Relaxed point defects in BaSiO3 (R-3m)

Each is one defect in a periodic cell, named by the atoms that it adds and removes. Nearby atoms may have rearranged, and its site needn't be the most stable one. Unless it was free, the lattice is the bulk crystal's, which may come from another functional.

Mg in place of one Si atom (Ba18MgO54Si17, charge -2), loosely relaxed in r2SCAN:
90
Lattice="-2.7759 -8.0134 6.6555 -8.3278 1.6027 6.6555 -8.3278 -1.6027 -6.6555" pbc="T T T"
O -9.92 -2.518 -4.491
Ba -8.327 -1.601 -2.362
O -9.942 -3.905 -2.206
O -6.716 -3.9 -2.206
O -11.129 -1.85 -2.21
O -5.526 -1.848 -2.211
Si -11.143 -3.228 -0.966
Si -5.518 -3.223 -0.957
O -11.15 -4.894 -0.052
O -9.715 -7.218 -0.013
Ba -8.329 -4.763 0.033
O -9.926 -2.528 -0.037
O -6.736 -2.513 -0.04
O -15.277 -2.391 0.046
O -12.577 -2.41 -0.034
O -4.079 -2.401 -0.031
Ba -11.069 -0.027 0.031
Ba -5.588 -0.017 0.028
Si -11.116 -6.412 0.909
Si -13.889 -1.62 0.927
Mg -8.33 -1.604 0.865
Si -2.764 -1.617 0.925
O -11.105 -7.777 2.14
O -12.285 -5.735 2.141
O -9.937 -5.732 2.132
O -6.718 -5.731 2.148
O -12.704 -0.931 2.136
O -3.948 -0.932 2.135
O -15.472 -5.734 2.177
O -13.876 -2.967 2.164
O -2.777 -2.967 2.162
O -15.058 -0.914 2.162
O -8.327 -3.05 2.343
O -9.58 -0.881 2.338
O -7.073 -0.881 2.339
Ba -13.888 -8.019 2.386
Ba -8.317 -8.009 2.386
Ba -16.651 -3.205 2.405
Ba -11.054 -3.175 2.38
Ba -5.604 -3.182 2.383
Si -11.106 -6.413 3.298
Si -5.544 -6.408 3.313
Si -13.875 -1.602 3.309
Si -8.327 -1.602 3.306
Si -2.778 -1.605 3.307
Ba -13.881 -4.809 4.248
Ba -2.779 -4.819 4.238
Ba -8.319 -4.791 4.278
Ba -11.086 -0.005 4.267
Ba -5.566 0.001 4.273
O -12.294 -7.075 4.437
O -9.918 -7.069 4.437
O -15.476 -7.091 4.488
O -6.728 -7.091 4.477
O -4.374 -7.093 4.481
O -5.548 -5.056 4.488
O -16.655 -5.048 4.493
O -11.107 -5.044 4.479
O -12.692 -2.289 4.485
O -3.968 -2.291 4.477
O -9.508 -2.284 4.584
O -7.142 -2.279 4.58
O -8.326 -0.232 4.573
Si -16.647 -6.407 5.717
Si -11.109 -6.378 5.69
Si -5.557 -6.422 5.709
Si -8.324 -1.593 5.717
O -5.548 -8.004 6.649
O -11.099 -7.786 6.609
O -12.521 -5.56 6.621
O -4.175 -5.635 6.645
O -9.669 -5.539 6.633
O -13.848 -3.258 6.626
Ba -8.326 1.597 6.649
O -16.659 -7.996 6.657
O -15.284 -5.618 6.652
O -6.924 -5.618 6.66
Ba -11.083 -3.198 6.668
O -8.311 -3.197 6.715
Ba -5.568 -3.21 6.658
O -9.699 -0.79 6.704
Si -13.857 -4.796 7.571
Si -8.336 -4.793 7.596
O -13.874 -6.16 8.8
O -8.326 -6.159 8.813
O -12.691 -4.124 8.821
O -9.506 -4.124 8.838
Ba -11.101 -6.47 9.034
Si -8.33 -4.809 9.987
O -9.504 -5.487 11.145

Mg in place of one Si atom (Ba18MgO54Si17), loosely relaxed in r2SCAN:
90
Lattice="-2.7759 -8.0134 6.6555 -8.3278 1.6027 6.6555 -8.3278 -1.6027 -6.6555" pbc="T T T"
O -9.924 -2.52 -4.498
Ba -8.33 -1.601 -2.426
O -9.935 -3.904 -2.21
O -6.724 -3.895 -2.196
O -11.12 -1.846 -2.214
O -5.528 -1.847 -2.189
Si -11.125 -3.228 -0.973
Si -5.517 -3.241 -0.955
Ba -8.342 -4.797 -0.057
Ba -11.102 -0.022 -0.063
Ba -11.097 -9.606 0.004
O -9.711 -7.215 -0.007
O -11.145 -4.893 -0.04
O -9.917 -2.521 -0.041
O -6.72 -2.541 0.002
O -15.301 -2.399 0.033
O -12.584 -2.405 -0.027
O -4.061 -2.399 -0.048
Ba -5.549 0.001 -0.002
Mg -8.226 -1.546 0.733
Si -11.105 -6.421 0.913
Si -13.889 -1.604 0.927
Si -2.767 -1.605 0.925
O -11.083 -7.778 2.146
O -12.29 -5.767 2.145
O -9.93 -5.714 2.146
O -6.724 -5.717 2.145
O -12.688 -0.937 2.15
O -3.954 -0.929 2.131
O -15.475 -5.736 2.179
O -13.911 -2.954 2.16
O -2.785 -2.966 2.157
O -15.05 -0.902 2.158
O -8.727 -2.733 2.303
O -9.504 -1.388 2.302
Ba -13.883 -8.019 2.369
Ba -8.31 -8.002 2.384
Ba -11.266 -3.304 2.366
Ba -16.659 -3.209 2.428
Ba -5.518 -3.194 2.371
O -7.108 -0.899 2.353
Si -16.651 -6.409 3.334
Si -11.096 -6.426 3.307
Si -5.548 -6.412 3.309
Si -13.886 -1.59 3.318
Si -2.773 -1.6 3.303
Si -8.161 -1.507 3.516
Ba -13.893 -4.819 4.259
Ba -8.34 -4.801 4.288
Ba -2.778 -4.815 4.25
Ba -11.101 -0.016 4.282
Ba -5.507 0.031 4.279
O -12.288 -7.084 4.447
O -15.472 -7.086 4.496
O -9.918 -7.073 4.463
O -6.727 -7.093 4.478
O -4.377 -7.1 4.47
O -5.552 -5.058 4.479
O -16.652 -5.048 4.5
O -11.11 -5.042 4.48
O -12.694 -2.292 4.483
O -3.959 -2.284 4.477
O -8.311 -0.172 4.549
O -7.08 -2.294 4.558
O -9.427 -2.238 4.641
Si -16.657 -6.408 5.725
Si -11.123 -6.368 5.693
Si -5.54 -6.419 5.703
Si -8.337 -1.6 5.856
O -5.545 -8.016 6.634
O -12.517 -5.559 6.62
O -6.931 -5.61 6.648
O -4.17 -5.641 6.643
O -9.651 -5.522 6.624
O -13.844 -3.258 6.623
Ba -5.559 -3.222 6.646
O -16.658 -8.004 6.657
O -11.115 -7.757 6.653
O -15.281 -5.618 6.652
Ba -11.083 -3.196 6.672
O -8.294 -3.178 6.727
O -9.683 -0.781 6.715
Si -13.859 -4.798 7.563
Si -8.322 -4.799 7.601
O -13.864 -6.174 8.796
O -8.326 -6.164 8.813
O -12.694 -4.127 8.815
O -9.507 -4.131 8.838
Ba -11.07 -6.386 9.031
O -9.495 -5.484 11.148

Mg in place of one Si atom (Ba18MgO54Si17, charge -1, atomic moments summing to 0.9 μB), loosely relaxed in r2SCAN:
90
Lattice="-2.7759 -8.0134 6.6555 -8.3278 1.6027 6.6555 -8.3278 -1.6027 -6.6555" pbc="T T T"
O -9.927 -2.52 -4.5
Ba -8.327 -1.603 -2.384
O -9.945 -3.901 -2.201
O -6.722 -3.901 -2.203
O -11.128 -1.848 -2.205
O -5.534 -1.846 -2.206
Si -11.14 -3.226 -0.961
Si -5.527 -3.226 -0.956
Ba -11.099 -9.609 0.007
O -9.718 -7.215 -0.011
O -11.151 -4.888 -0.043
Ba -8.334 -4.78 0.008
O -9.932 -2.528 -0.022
O -6.737 -2.516 -0.029
O -15.282 -2.396 0.032
O -12.58 -2.408 -0.031
O -4.081 -2.401 -0.03
Ba -11.092 -0.016 0.01
Ba -5.577 -0.016 0.013
Mg -8.332 -1.602 0.843
Si -11.116 -6.407 0.91
Si -13.886 -1.616 0.924
Si -2.774 -1.612 0.921
O -11.106 -7.771 2.141
O -12.287 -5.733 2.146
O -9.936 -5.725 2.137
O -6.719 -5.726 2.148
O -12.702 -0.932 2.14
O -3.954 -0.93 2.138
O -15.48 -5.736 2.168
O -13.879 -2.964 2.161
O -2.779 -2.963 2.159
O -15.057 -0.92 2.155
Ba -13.889 -8.02 2.381
Ba -8.326 -8.014 2.374
Ba -16.658 -3.2 2.41
Ba -11.103 -3.204 2.382
Ba -5.562 -3.199 2.379
O -8.328 -3.024 2.353
O -9.563 -0.889 2.35
O -7.097 -0.892 2.351
Si -11.107 -6.412 3.302
Si -5.549 -6.409 3.314
Si -13.881 -1.6 3.312
Si -8.331 -1.6 3.332
Si -2.779 -1.601 3.308
Ba -13.881 -4.809 4.254
Ba -8.326 -4.828 4.282
Ba -2.778 -4.812 4.257
Ba -11.124 0.013 4.277
Ba -5.538 0.018 4.28
O -12.295 -7.077 4.442
O -9.923 -7.073 4.444
O -15.479 -7.087 4.489
O -6.732 -7.09 4.479
O -4.378 -7.093 4.48
O -16.657 -5.052 4.492
O -5.555 -5.055 4.486
O -11.108 -5.043 4.483
O -12.696 -2.288 4.486
O -3.97 -2.288 4.481
O -9.497 -2.277 4.572
O -7.16 -2.274 4.571
O -8.331 -0.247 4.565
Si -16.653 -6.407 5.721
Si -11.117 -6.38 5.693
Si -5.554 -6.418 5.712
Si -8.326 -1.593 5.757
O -5.55 -8.005 6.647
O -11.103 -7.779 6.623
O -12.523 -5.561 6.627
O -4.178 -5.633 6.649
O -9.668 -5.538 6.634
O -13.853 -3.256 6.63
O -16.661 -8.001 6.652
O -15.287 -5.617 6.65
O -6.929 -5.617 6.656
Ba -11.093 -3.198 6.667
O -8.315 -3.189 6.699
Ba -5.563 -3.216 6.665
O -9.697 -0.794 6.69
Si -13.863 -4.796 7.567
Si -8.338 -4.8 7.592
O -13.872 -6.159 8.799
O -8.332 -6.163 8.812
O -12.693 -4.123 8.823
O -9.507 -4.124 8.833
Ba -11.104 -6.419 9.035
Si -8.332 -4.81 9.985
O -9.508 -5.488 11.143
